Relaxed structures from a DFT study of these cases:
- an O vacancy with added H near the interface of amorphous HfO2 on amorphous In3GaZn2O8
- an O vacancy near the interface of amorphous HfO2 on amorphous In3GaZn2O8

They can include metastable forms and reference structures, such as a clean host or a free molecule. Learned potentials proposed many of the starting structures, and made any amorphous part.

A periodic cell (Ga10HHf40In30O159Zn20, charge +2, net moment 1 μB), relaxed in r2SCAN:
260
Lattice="11 0 0 0 11 0 0 0 26.6804" pbc="T T T"
O 4.334 5.741 0.335
In 1.715 9.245 0.259
O 5.065 0.003 0.512
Ga 0.831 4.068 0.747
O 3.462 8.255 0.733
In 9.635 1.814 0.946
O 10.504 5.383 0.916
Zn 5.048 1.867 1.071
O 0.399 7.775 1.135
O 6.995 5.29 1.431
Zn 6.9 7.381 1.424
O 7.411 9.642 1.481
O 8.848 7.326 1.61
In 9.607 9.377 1.787
O 0.57 2.598 1.915
O 0.69 10.209 1.902
In 1.88 0.947 1.958
O 1.937 5.034 1.989
In 4.86 9.494 1.951
In 3.647 6.501 2.118
Zn 7.204 0.415 2.243
In 8.873 5.241 2.335
O 3.56 2.154 2.417
Zn 5.886 4.109 2.424
Ga 0.722 6.433 2.408
O 9.223 0.395 2.467
O 6.412 2.268 2.492
O 9.144 3.188 2.799
O 5.382 7.597 2.768
O 3.121 10.404 2.925
Zn 3.002 3.788 3.289
O 2.099 7.313 3.317
O 4.588 5.005 3.482
O 5.775 10.704 3.535
O 10.51 5.866 3.678
In 1.537 9.235 3.686
Zn 4.231 0.851 3.816
Zn 7.716 2.425 3.939
O 10.264 9.072 3.893
In 10.973 3.391 4.002
O 0.668 1.287 4.267
O 7.906 5.592 4.265
In 9.944 0.117 4.484
In 9.237 7.357 4.647
In 5.78 6.55 4.654
O 1.844 3.918 4.81
O 7.995 0.666 4.908
O 7.282 8.065 4.896
In 6.627 9.916 5.297
O 3.478 1.345 5.477
O 7.049 3.087 5.671
O 9.791 3.584 5.732
O 3.86 6.91 5.679
O 1.858 9.308 5.753
Ga 8.093 4.632 5.881
In 1.519 1.167 6.209
In 2.633 5.265 6.183
O 4.747 9.717 6.34
O 6.326 5.496 6.383
O 10.642 0.033 6.511
O 9.906 7.886 6.545
Ga 3.364 8.47 6.508
Ga 4.242 0.418 6.876
In 7.619 1.397 6.872
Zn 5.493 3.592 6.854
Zn 0.304 9.153 6.922
O 7.466 10.336 7.198
O 5.571 1.566 7.388
O 3.821 4.227 7.498
O 8.819 5.265 7.503
O 1.052 5.551 7.464
In 10.634 4.016 7.684
O 2.734 0.327 7.917
O 0.802 2.237 7.933
Ga 9.173 7.017 7.942
O 8.95 2.188 8.221
Zn 6.358 6.067 8.176
O 2.898 8.102 8.264
In 10.35 0.526 8.563
O 6.327 4.057 8.82
O 7.574 7.531 8.774
O 0.504 9.717 8.824
Zn 1.527 6.74 8.952
In 7.072 9.631 9.083
Zn 2.153 1.91 9.329
O 10.449 6.988 9.287
Zn 5.452 1.342 9.355
In 4.309 4.465 9.547
In 2.627 9.778 9.513
O 5.098 10.438 9.619
O 7.343 1.22 9.717
O 9.08 10.017 9.746
In 8.015 3.458 9.812
O 10.068 4.209 9.795
O 5.326 6.423 9.848
O 4.014 2.434 9.866
O 2.678 5.676 10.231
Ga 10.546 8.768 10.236
O 10.497 1.167 10.523
O 2.348 0.435 10.736
O 1.363 8.053 10.687
Ga 9.855 5.882 10.785
In 7.061 7.068 11.012
In 3.837 7.179 11.138
O 1.694 2.965 11.163
O 8.05 5.247 11.204
O 6.721 9.114 11.221
In 8.641 0.526 11.292
O 9.216 7.634 11.333
In 10.65 3.006 11.594
O 3.618 9.156 11.563
Ga 5.209 10.151 11.572
O 8.524 2.654 11.767
Zn 0.83 0.375 11.893
In 3.583 1.94 11.899
O 4.1 4.097 12.056
In 2.066 4.796 12.097
O 10.849 9.678 12.11
O 5.514 0.947 12.208
O 10.906 5.2 12.178
O 5.502 6.771 12.576
In 1.44 8.335 12.76
H 8.261 10.622 12.786
Zn 8.059 4.151 12.938
O 2.693 6.597 13.139
In 9.296 8.687 13.127
O 10.836 1.496 13.164
Ga 5.029 5.102 13.257
O 2.642 1 13.535
O 5.25 9.953 13.678
O 6.381 3.996 13.793
O 1.288 3.914 13.948
O 10.832 7.436 13.855
Zn 5.915 8.127 13.978
O 7.791 7.85 14.137
Hf 6.209 0.642 14.262
Zn 3.383 10.375 14.348
O 9.207 4.577 14.411
Hf 0.009 5.53 14.402
O 2.284 8.767 14.644
Hf 1.236 2.026 14.697
Zn 9.855 0.748 14.785
O 4.347 5.32 14.989
O 8.046 0.456 15.099
O 5.028 1.984 15.122
Hf 3.161 7.013 15.36
O 0.535 10.945 15.366
Zn 8.304 6.742 15.593
O 4.919 8.027 15.643
O 10.472 2.448 15.667
Hf 5.783 3.943 15.798
O 1.515 5.908 15.836
O 10.004 5.952 16.246
O 5.902 10.872 16.205
O 2.454 2.379 16.265
O 7.455 2.759 16.278
O 3.138 10.717 16.285
Hf 9.229 3.855 16.437
O 6.954 5.464 16.364
Hf 1.38 9.733 16.701
Hf 4.3 1.218 16.938
O 7.62 7.96 17.044
Hf 7.749 0.9 17.231
Hf 5.798 8.975 17.208
O 2.51 7.865 17.26
O 4.667 3.428 17.373
O 10.798 8.305 17.353
O 0.114 4.128 17.591
O 9.451 10.706 17.554
Hf 0.642 6.43 17.663
Hf 1.986 3.341 17.936
O 9.188 2.091 18.195
O 8.589 4.657 18.195
O 5.974 1.318 18.334
Hf 9.034 8.831 18.311
Hf 7.066 6.058 18.353
O 5.296 7.436 18.415
O 4.485 9.97 18.508
O 7.221 10.056 18.5
O 1.274 10.696 18.456
O 3.346 1.916 18.709
O 2.171 5.21 18.713
O 0.861 2.148 19.113
Hf 10.448 0.587 19.197
Hf 10.015 3.694 19.432
O 5.96 4.872 19.359
Hf 3.599 8.188 19.398
Hf 5.242 3.045 19.472
O 10.66 5.892 19.487
O 8.341 7.219 19.478
O 1.476 7.745 19.721
O 9.999 9.537 19.948
Hf 5.903 10.747 20.044
Hf 2.478 0.699 20.117
O 6.814 2.476 20.532
Hf 1.507 5.801 20.644
O 4.506 1.059 20.739
O 9.793 1.957 20.672
O 8.684 4.527 20.716
O 3.609 6.61 20.657
O 2.695 9.734 20.733
O 5.06 9.07 20.892
O 0.602 0.207 20.986
O 0.458 4.008 21.024
O 4.254 3.713 21.14
Hf 9.279 6.363 21.143
Hf 0.682 9.096 21.187
O 7.327 10.673 21.388
O 2.271 1.941 21.73
O 0.088 6.999 21.866
Hf 7.491 3.508 22.025
Hf 0.275 2.153 22.082
O 8.016 7.621 22.093
Hf 4.382 5.511 22.223
O 6.394 5.214 22.395
O 2.242 5.649 22.532
Hf 3.891 9.145 22.598
Hf 4.14 2.166 22.659
Hf 8.188 9.534 22.675
O 1.945 8.578 22.812
O 10.204 9.41 22.778
O 4.184 0.041 23.116
O 8.845 5.359 23.077
O 6.184 2.37 23.263
O 8.915 2.604 23.27
O 4.786 7.38 23.272
O 4.025 4.067 23.627
O 0.585 0.677 23.712
O 0.437 3.259 23.809
Hf 7.252 6.59 23.812
Hf 1.345 6.877 23.833
O 7.259 8.647 24.274
O 8.61 10.915 24.261
Hf 9.726 4.205 24.545
O 3.209 1.843 24.56
Hf 7.522 1.7 24.68
Hf 10.504 10.247 24.686
O 6.13 0.188 24.922
O 10.924 5.911 24.902
O 3.73 9.201 24.859
O 5.749 5.801 25.005
O 2.794 6.307 25.054
O 0.577 8.5 25.24
Hf 4.122 0.122 25.26
Hf 1.17 1.896 25.256
O 8.038 3.51 25.477
O 8.4 6.261 25.5
Hf 3.852 4.315 25.602
Hf 4.477 7.383 25.599
Hf 7.274 9.887 26.081
O 10.845 0.559 26.195
O 10.594 3.117 26.195
O 9.282 9.139 26.222
O 2.164 3.502 26.285
Zn 6.758 4.685 26.3
O 5.288 3.153 26.36
Hf 10.027 7.105 26.358
O 2.381 0.307 26.507
O 7.924 0.96 26.648
O 6.029 8.291 26.571

A periodic cell (Ga10HHf40In30O159Zn20, charge +2, net moment 1 μB), relaxed in r2SCAN:
260
Lattice="11 0 0 0 11 0 0 0 26.6804" pbc="T T T"
O 4.327 5.754 0.334
In 1.712 9.261 0.261
O 5.063 0.013 0.512
Ga 0.829 4.086 0.743
O 3.461 8.271 0.732
In 9.627 1.833 0.946
O 10.501 5.397 0.907
Zn 5.048 1.879 1.074
O 0.392 7.793 1.128
O 6.994 5.304 1.422
Zn 6.894 7.392 1.424
O 7.41 9.656 1.479
O 8.843 7.34 1.589
In 9.607 9.385 1.789
O 0.57 2.616 1.91
O 0.693 10.22 1.906
In 1.874 0.963 1.979
O 1.931 5.051 1.989
In 4.856 9.511 1.958
In 3.648 6.515 2.12
Zn 7.21 0.428 2.249
In 8.871 5.261 2.331
O 3.561 2.169 2.418
Zn 5.898 4.121 2.428
Ga 0.721 6.456 2.402
O 9.229 0.404 2.461
O 6.408 2.277 2.498
O 9.138 3.201 2.77
O 5.38 7.614 2.768
O 3.126 10.423 2.936
Zn 3.011 3.808 3.289
O 2.1 7.334 3.308
O 4.592 5.021 3.472
O 5.782 10.716 3.536
O 10.503 5.9 3.667
In 1.539 9.251 3.691
Zn 4.248 0.875 3.815
Zn 7.728 2.445 3.941
O 10.262 9.084 3.896
In 10.983 3.408 3.98
O 0.694 1.291 4.247
O 7.887 5.614 4.246
In 9.955 0.136 4.479
In 5.774 6.565 4.655
In 9.237 7.369 4.662
O 1.854 3.919 4.808
O 8.011 0.695 4.907
O 7.283 8.079 4.903
In 6.649 9.94 5.292
O 3.523 1.353 5.493
O 7.044 3.095 5.671
O 9.787 3.655 5.664
O 3.845 6.901 5.676
O 1.87 9.323 5.755
Ga 8.088 4.651 5.862
In 1.555 1.171 6.192
In 2.621 5.253 6.207
O 6.315 5.499 6.375
O 4.777 9.703 6.36
O 10.67 0.048 6.494
Ga 3.371 8.468 6.502
O 9.901 7.907 6.563
Ga 4.278 0.412 6.889
In 7.665 1.432 6.893
Zn 5.503 3.572 6.863
Zn 0.305 9.171 6.919
O 7.539 10.353 7.166
O 5.61 1.535 7.442
O 3.829 4.206 7.5
O 8.795 5.3 7.49
O 1.024 5.519 7.473
In 10.588 3.968 7.662
O 2.762 0.295 7.914
O 0.867 2.237 7.915
Ga 9.152 7.039 7.953
O 9.072 2.291 8.103
Zn 6.402 6.044 8.169
O 2.869 8.077 8.246
In 10.359 0.59 8.533
O 6.354 4.047 8.827
O 7.547 7.576 8.808
O 0.464 9.738 8.826
Zn 1.507 6.704 8.947
In 7.078 9.736 9.048
Zn 2.198 1.88 9.301
O 10.407 6.981 9.32
Zn 5.481 1.291 9.432
In 4.33 4.431 9.54
In 2.596 9.75 9.479
O 5.07 10.308 9.682
O 7.336 1.074 9.784
In 8.032 3.283 9.767
O 10.077 4.176 9.802
O 5.333 6.413 9.842
O 9.052 9.937 9.829
O 4.03 2.401 9.879
O 2.69 5.655 10.218
Ga 10.535 8.748 10.238
O 10.51 1.139 10.511
O 2.382 0.392 10.742
O 1.352 8.034 10.659
Ga 9.834 5.824 10.786
In 7.077 6.952 10.975
In 3.853 7.14 11.136
O 1.704 2.946 11.164
O 8.048 5.146 11.19
In 8.66 0.502 11.339
O 9.152 7.575 11.401
O 6.637 9.071 11.362
In 10.658 2.983 11.578
Ga 5.051 10.206 11.618
O 3.562 9.092 11.653
O 8.541 2.607 11.793
Zn 0.842 0.35 11.87
In 3.546 1.969 11.916
H 7.385 9.411 11.884
O 4.1 4.104 12.051
In 2.058 4.791 12.084
O 10.871 9.641 12.12
O 10.906 5.173 12.186
O 5.436 0.956 12.252
O 5.547 6.747 12.572
In 1.515 8.331 12.734
Zn 8.047 4.105 12.938
O 10.853 1.466 13.147
O 2.73 6.573 13.127
In 9.404 8.609 13.207
Ga 5.033 5.088 13.262
O 2.634 0.977 13.546
O 5.246 9.942 13.685
O 6.366 3.954 13.8
O 1.3 3.88 13.948
O 10.93 7.386 13.864
Zn 5.916 8.105 13.991
O 7.807 7.884 14.172
Hf 6.168 0.664 14.272
O 9.19 4.571 14.411
Hf 0.021 5.476 14.409
Zn 3.377 10.362 14.371
Zn 9.842 0.722 14.74
Hf 1.228 1.993 14.708
O 2.291 8.749 14.653
O 8.028 0.433 15.008
O 4.353 5.313 14.993
O 4.986 1.986 15.152
Hf 3.155 7.001 15.373
O 0.518 10.922 15.365
O 10.446 2.426 15.646
Zn 8.297 6.719 15.601
O 4.919 8.012 15.648
Hf 5.763 3.931 15.808
O 1.527 5.868 15.846
O 10.005 5.934 16.241
O 5.905 10.874 16.209
O 2.436 2.357 16.279
O 7.442 2.728 16.259
O 3.128 10.703 16.297
Hf 9.212 3.834 16.435
O 6.951 5.444 16.365
Hf 1.366 9.718 16.708
Hf 4.284 1.202 16.963
O 7.61 7.942 17.05
Hf 7.739 0.885 17.221
Hf 5.793 8.967 17.214
O 2.498 7.853 17.259
O 10.788 8.293 17.349
O 4.649 3.427 17.388
O 9.437 10.697 17.54
O 0.103 4.109 17.585
Hf 0.633 6.413 17.66
Hf 1.979 3.336 17.94
O 9.174 2.081 18.188
O 8.579 4.645 18.19
O 5.976 1.316 18.34
Hf 9.026 8.823 18.311
Hf 7.061 6.051 18.357
O 5.287 7.436 18.419
O 4.481 9.975 18.503
O 7.214 10.048 18.498
O 1.26 10.689 18.456
O 3.337 1.911 18.72
O 2.158 5.206 18.715
O 0.853 2.142 19.116
Hf 10.437 0.582 19.195
Hf 10.005 3.689 19.432
O 5.951 4.872 19.361
Hf 3.593 8.19 19.41
Hf 5.234 3.045 19.483
O 10.652 5.888 19.481
O 8.334 7.213 19.479
O 1.473 7.747 19.725
O 9.989 9.537 19.943
Hf 5.896 10.749 20.046
Hf 2.465 0.702 20.129
O 6.808 2.481 20.538
Hf 1.499 5.802 20.645
O 4.5 1.061 20.743
O 9.783 1.955 20.666
O 8.673 4.528 20.708
O 3.603 6.607 20.654
O 2.687 9.738 20.735
O 5.049 9.073 20.891
O 0.589 0.207 20.987
O 0.444 4.009 21.023
O 4.243 3.717 21.143
Hf 9.272 6.361 21.146
Hf 0.674 9.097 21.19
O 7.324 10.674 21.383
O 2.259 1.944 21.736
O 0.081 7.002 21.861
Hf 7.486 3.516 22.03
Hf 0.259 2.155 22.087
O 8.014 7.625 22.091
Hf 4.374 5.518 22.228
O 6.386 5.222 22.394
O 2.233 5.654 22.531
Hf 3.883 9.153 22.605
Hf 4.133 2.172 22.664
Hf 8.184 9.539 22.674
O 1.938 8.584 22.811
O 10.2 9.412 22.777
O 4.179 0.049 23.118
O 8.837 5.36 23.07
O 6.178 2.378 23.263
O 8.917 2.609 23.263
O 4.778 7.388 23.269
O 4.019 4.074 23.629
O 0.58 0.685 23.713
O 0.434 3.266 23.808
Hf 7.245 6.598 23.811
Hf 1.341 6.884 23.836
O 7.252 8.655 24.269
O 8.606 10.923 24.254
Hf 9.725 4.213 24.543
O 3.205 1.85 24.562
Hf 7.52 1.704 24.679
Hf 10.499 10.255 24.688
O 6.125 0.196 24.92
O 10.918 5.92 24.896
O 3.724 9.21 24.858
O 5.742 5.81 25.003
O 2.79 6.316 25.053
O 0.574 8.51 25.237
Hf 4.117 0.131 25.265
Hf 1.167 1.903 25.261
O 8.033 3.519 25.468
O 8.396 6.269 25.49
Hf 3.85 4.325 25.604
Hf 4.473 7.394 25.603
Hf 7.27 9.897 26.083
O 10.839 0.567 26.194
O 10.59 3.127 26.192
O 9.277 9.152 26.215
O 2.159 3.514 26.282
Zn 6.755 4.691 26.297
O 5.285 3.162 26.359
Hf 10.02 7.118 26.354
O 2.378 0.321 26.51
O 7.92 0.972 26.642
O 6.028 8.299 26.567

A periodic cell (Ga10HHf40In30O159Zn20, charge +1), relaxed in r2SCAN:
260
Lattice="11 0 0 0 11 0 0 0 26.6804" pbc="T T T"
O 4.347 5.758 0.324
In 1.723 9.259 0.25
O 5.072 0.017 0.509
Ga 0.842 4.087 0.737
O 3.471 8.274 0.724
In 9.634 1.833 0.939
O 10.511 5.398 0.899
Zn 5.062 1.879 1.076
O 0.404 7.793 1.123
O 7.008 5.304 1.416
Zn 6.906 7.39 1.411
O 7.415 9.661 1.476
O 8.853 7.344 1.591
In 9.613 9.39 1.778
O 0.593 2.614 1.91
O 0.699 10.223 1.892
In 1.893 0.957 1.965
O 1.945 5.062 1.967
In 4.866 9.514 1.951
In 3.653 6.52 2.103
Zn 7.214 0.423 2.266
In 8.886 5.256 2.324
O 3.577 2.16 2.426
Zn 5.912 4.122 2.424
Ga 0.731 6.457 2.397
O 9.234 0.407 2.462
O 6.429 2.279 2.488
O 9.152 3.194 2.749
O 5.387 7.617 2.753
O 3.129 10.416 2.932
Zn 3.026 3.811 3.271
O 2.108 7.339 3.302
O 4.601 5.027 3.453
O 5.778 10.713 3.541
O 10.508 5.91 3.653
In 1.532 9.254 3.681
Zn 4.235 0.86 3.843
Zn 7.746 2.45 3.934
O 10.264 9.084 3.883
In 0.004 3.375 3.97
O 7.892 5.614 4.231
O 0.697 1.265 4.264
In 9.944 0.126 4.481
In 5.768 6.579 4.637
In 9.232 7.368 4.632
O 1.854 3.965 4.764
O 7.998 0.684 4.904
O 7.284 8.092 4.879
In 6.634 9.937 5.31
O 3.514 1.321 5.522
O 7.022 3.104 5.644
O 9.78 3.648 5.619
O 3.83 6.925 5.658
Ga 8.077 4.646 5.848
O 1.842 9.356 5.752
In 1.549 1.033 6.215
In 2.598 5.278 6.188
O 6.319 5.529 6.346
O 4.762 9.701 6.36
O 9.901 7.843 6.544
Ga 3.346 8.484 6.499
O 10.621 10.993 6.498
Zn 5.474 3.594 6.849
Ga 4.289 0.408 6.941
In 7.63 1.431 6.873
Zn 0.278 9.13 6.939
O 7.46 10.365 7.215
O 5.598 1.577 7.445
O 3.804 4.247 7.482
O 8.797 5.206 7.506
O 1.005 5.495 7.472
In 10.609 3.912 7.616
O 2.753 0.25 7.922
O 0.846 2.179 7.894
Ga 9.152 6.959 7.928
O 9.066 2.288 8.032
Zn 6.275 6.087 8.143
O 2.826 8.07 8.225
In 10.283 0.556 8.539
O 7.547 7.494 8.746
O 6.276 4.117 8.753
O 0.446 9.731 8.832
Zn 1.492 6.682 8.966
In 7.017 9.566 9.063
Zn 2.165 1.886 9.298
O 10.405 6.966 9.293
Zn 5.498 1.339 9.451
In 4.274 4.439 9.546
In 2.594 9.727 9.513
In 8.025 3.466 9.603
O 5.09 10.409 9.604
O 9.002 10.018 9.73
O 10.043 4.164 9.808
O 5.282 6.426 9.841
O 7.319 1.514 9.947
O 3.995 2.41 9.866
O 2.649 5.639 10.25
Ga 10.495 8.753 10.218
O 10.38 1.188 10.506
O 2.313 0.406 10.713
O 1.342 8.018 10.656
Ga 9.819 5.845 10.785
In 7.027 7.012 11.002
O 1.678 2.955 11.119
O 8.004 5.138 11.153
In 3.808 7.14 11.164
O 6.675 9.065 11.215
In 8.519 0.527 11.276
O 9.142 7.576 11.339
In 10.648 2.994 11.591
O 3.576 9.128 11.552
Ga 5.172 10.117 11.561
Zn 0.754 0.315 11.771
In 3.517 1.916 11.901
O 10.823 9.619 12.044
O 4.074 4.071 12.07
In 2.039 4.75 12.138
O 5.442 0.912 12.217
O 10.869 5.183 12.176
O 8.664 2.495 12.357
O 5.498 6.729 12.582
In 1.419 8.302 12.743
H 8.294 10.527 12.762
Zn 7.986 4.23 12.936
O 10.979 1.447 13.108
O 2.698 6.585 13.13
In 9.272 8.688 13.116
Ga 4.978 5.079 13.281
O 2.681 1.008 13.591
O 5.219 9.91 13.671
O 6.335 3.989 13.83
O 10.816 7.415 13.834
O 1.226 3.893 13.955
Zn 5.903 8.106 13.972
Zn 9.304 1.683 14.11
Hf 6.132 0.641 14.238
O 7.776 7.874 14.156
Zn 3.361 10.353 14.346
O 9.088 4.757 14.444
Hf 10.993 5.501 14.41
O 2.255 8.754 14.644
Hf 1.151 1.851 14.767
O 7.995 0.62 14.992
O 4.326 5.325 15.019
O 5.026 1.992 15.179
Hf 3.156 7.024 15.378
O 0.628 0.013 15.484
O 10.332 2.574 15.523
Zn 8.305 6.719 15.56
O 4.929 8.009 15.656
Hf 5.756 3.95 15.833
O 1.51 5.922 15.837
O 5.949 10.851 16.196
O 2.434 2.333 16.284
O 7.443 2.814 16.332
O 10.018 5.978 16.295
O 3.215 10.648 16.308
O 6.967 5.455 16.4
Hf 9.183 3.946 16.477
Hf 1.396 9.745 16.723
Hf 4.296 1.19 16.953
O 7.631 7.954 17.047
Hf 7.786 0.916 17.16
Hf 5.815 8.982 17.2
O 2.549 7.841 17.29
O 4.604 3.472 17.402
O 10.827 8.318 17.37
O 0.128 4.11 17.581
O 9.457 10.711 17.557
Hf 0.657 6.435 17.663
Hf 2.023 3.343 17.927
O 9.22 2.103 18.177
O 5.997 1.335 18.307
O 8.599 4.681 18.26
Hf 9.046 8.841 18.302
Hf 7.064 6.085 18.371
O 5.317 7.446 18.432
O 4.509 9.979 18.521
O 7.235 10.059 18.496
O 1.304 10.695 18.492
O 3.364 1.905 18.719
O 2.179 5.218 18.72
O 0.886 2.154 19.116
Hf 10.463 0.593 19.186
Hf 10.048 3.69 19.432
O 5.976 4.873 19.372
Hf 3.611 8.195 19.39
Hf 5.251 3.045 19.466
O 10.68 5.891 19.496
O 8.358 7.232 19.489
O 1.489 7.753 19.734
O 10.012 9.544 19.947
Hf 5.933 10.762 20.031
Hf 2.492 0.699 20.124
O 6.83 2.475 20.526
Hf 1.523 5.805 20.64
O 4.529 1.069 20.74
O 9.81 1.955 20.666
O 8.732 4.516 20.749
O 3.628 6.622 20.657
O 2.717 9.736 20.741
O 5.09 9.089 20.901
O 0.617 0.213 20.995
O 0.485 4.005 21.029
O 4.267 3.719 21.138
Hf 9.296 6.366 21.14
Hf 0.695 9.105 21.183
O 7.354 10.69 21.384
O 2.287 1.945 21.737
O 0.099 7.003 21.872
Hf 7.499 3.512 22.015
Hf 0.29 2.156 22.077
O 8.03 7.628 22.092
Hf 4.397 5.519 22.216
O 6.409 5.225 22.386
O 2.259 5.658 22.53
Hf 3.909 9.156 22.588
Hf 4.153 2.174 22.654
Hf 8.203 9.542 22.666
O 1.959 8.586 22.811
O 10.218 9.417 22.778
O 4.195 0.052 23.115
O 8.855 5.379 23.09
O 6.195 2.38 23.263
O 8.926 2.614 23.263
O 4.801 7.389 23.271
O 4.039 4.076 23.623
O 0.602 0.684 23.715
O 0.449 3.264 23.808
Hf 7.261 6.604 23.806
Hf 1.354 6.888 23.823
O 8.621 10.928 24.25
O 7.269 8.663 24.267
Hf 9.741 4.212 24.536
O 3.222 1.854 24.559
Hf 7.536 1.71 24.673
Hf 10.512 10.259 24.682
O 6.139 0.2 24.917
O 10.932 5.923 24.895
O 3.74 9.214 24.856
O 5.758 5.807 24.996
O 2.802 6.32 25.05
O 0.584 8.513 25.232
Hf 4.132 0.133 25.257
Hf 1.183 1.904 25.258
O 8.055 3.519 25.476
O 8.4 6.285 25.501
Hf 3.866 4.328 25.596
Hf 4.487 7.395 25.588
Hf 7.282 9.901 26.077
O 10.852 0.572 26.192
O 10.609 3.128 26.193
O 9.29 9.157 26.215
O 2.177 3.515 26.28
Zn 6.771 4.695 26.29
Hf 10.033 7.119 26.349
O 5.298 3.165 26.361
O 2.391 0.322 26.505
O 7.935 0.97 26.635
O 6.038 8.303 26.561
